Relaxed structures: Ni(111) on PbF2(111) (fluorite structure)

The metal film is strained to fit the substrate, and the learned potential PET-MAD placed it. DFT then relaxed the substrate's upper half and the film's two nearest planes, with the rest of the film rigid.

The substrate's slab alone (42 F and 21 Pb atoms), relaxed in r2SCAN+rVV10:
63
Lattice="-10.4134 3.6073 0 -8.3307 -7.2146 0 0 0 27.1495" pbc="T T F"
F -12.498 -4.811 5.5
F -8.332 -4.811 5.5
F -14.58 -1.204 5.5
F -10.415 -1.204 5.5
F -6.25 -1.204 5.5
F -2.084 -1.204 5.5
F -8.332 2.404 5.5
Pb -10.418 -6.015 6.155
Pb -16.666 -2.408 6.155
Pb -12.5 -2.408 6.155
Pb -8.335 -2.408 6.155
Pb -4.17 -2.408 6.155
Pb -10.418 1.2 6.155
Pb -6.252 1.2 6.155
F -14.58 -3.608 7.05
F -10.415 -3.609 7.05
F -6.249 -3.608 7.05
F -12.497 -0.001 7.05
F -8.332 -0.001 7.05
F -4.167 -0.001 7.05
F -0.001 -0.001 7.05
F -10.415 -6.014 8.611
F -16.663 -2.406 8.611
F -12.498 -2.406 8.611
F -8.333 -2.406 8.611
F -4.167 -2.406 8.611
F -10.415 1.201 8.611
F -6.25 1.201 8.611
Pb -14.579 -3.607 9.525
Pb -10.413 -3.607 9.525
Pb -6.248 -3.607 9.525
Pb -12.496 0 9.525
Pb -8.331 0 9.525
Pb -4.165 0 9.525
Pb 0 0 9.525
F -12.498 -4.811 10.438
F -8.333 -4.811 10.438
F -14.581 -1.204 10.438
F -10.415 -1.204 10.438
F -6.25 -1.204 10.438
F -2.085 -1.204 10.438
F -8.333 2.403 10.438
F -14.582 -3.61 11.998
F -10.416 -3.61 11.998
F -6.251 -3.61 11.998
F -12.499 -0.003 11.998
F -8.333 -0.003 11.998
F -4.168 -0.003 11.998
F -0.003 -0.003 11.998
Pb -12.5 -4.812 12.892
Pb -8.335 -4.812 12.892
Pb -14.583 -1.204 12.892
Pb -10.417 -1.204 12.892
Pb -6.252 -1.204 12.892
Pb -2.087 -1.204 12.892
Pb -8.335 2.403 12.892
F -10.417 -6.015 13.55
F -16.665 -2.408 13.55
F -12.499 -2.408 13.55
F -8.334 -2.408 13.55
F -4.169 -2.408 13.55
F -10.417 1.199 13.55
F -6.251 1.199 13.55

The strained film alone (76 Ni atoms), relaxed in r2SCAN+rVV10:
76
Lattice="-10.4134 3.6073 0 -8.3307 -7.2146 0 0 0 27.1495" pbc="T T F"
Ni -8.578 -5.692 15.942
Ni -6.167 -4.933 15.942
Ni -12.853 -4.743 15.942
Ni -10.442 -3.984 15.942
Ni -17.128 -3.794 15.942
Ni -8.03 -3.224 15.942
Ni -14.717 -3.034 15.942
Ni -5.619 -2.465 15.942
Ni -12.305 -2.275 15.942
Ni -3.207 -1.705 15.942
Ni -9.893 -1.516 15.942
Ni -7.482 -0.756 15.942
Ni -14.168 -0.566 15.942
Ni -5.07 0.003 15.942
Ni -11.757 0.193 15.942
Ni -2.659 0.763 15.942
Ni -9.345 0.953 15.942
Ni -6.934 1.712 15.942
Ni -11.209 2.661 15.942
Ni -9.566 -6.769 17.886
Ni -7.154 -6.009 17.886
Ni -11.429 -5.06 17.886
Ni -9.017 -4.3 17.886
Ni -15.704 -4.111 17.886
Ni -6.606 -3.541 17.886
Ni -13.292 -3.351 17.886
Ni -4.194 -2.782 17.886
Ni -10.881 -2.592 17.886
Ni -8.469 -1.832 17.886
Ni -15.156 -1.642 17.886
Ni -6.058 -1.073 17.886
Ni -12.744 -0.883 17.886
Ni -3.646 -0.313 17.886
Ni -10.333 -0.124 17.886
Ni -7.921 0.636 17.886
Ni -5.51 1.395 17.886
Ni -12.196 1.585 17.886
Ni -9.785 2.345 17.886
Ni -10.005 -5.378 19.841
Ni -7.594 -4.618 19.841
Ni -14.28 -4.428 19.841
Ni -5.182 -3.859 19.841
Ni -11.869 -3.669 19.841
Ni -18.555 -3.479 19.841
Ni -9.457 -2.91 19.841
Ni -16.144 -2.72 19.841
Ni -7.046 -2.15 19.841
Ni -13.732 -1.96 19.841
Ni -4.634 -1.391 19.841
Ni -11.321 -1.201 19.841
Ni -2.223 -0.631 19.841
Ni -8.909 -0.441 19.841
Ni -6.498 0.318 19.841
Ni -13.184 0.508 19.841
Ni -4.086 1.077 19.841
Ni -10.773 1.267 19.841
Ni -8.361 2.027 19.841
Ni -8.58 -5.694 21.842
Ni -6.169 -4.935 21.842
Ni -12.855 -4.745 21.842
Ni -10.444 -3.985 21.842
Ni -17.13 -3.796 21.842
Ni -8.032 -3.226 21.842
Ni -14.719 -3.036 21.842
Ni -5.621 -2.467 21.842
Ni -12.307 -2.277 21.842
Ni -3.209 -1.707 21.842
Ni -9.896 -1.517 21.842
Ni -7.484 -0.758 21.842
Ni -14.171 -0.568 21.842
Ni -5.073 0.002 21.842
Ni -11.759 0.191 21.842
Ni -2.661 0.761 21.842
Ni -9.348 0.951 21.842
Ni -6.936 1.71 21.842
Ni -11.211 2.66 21.842
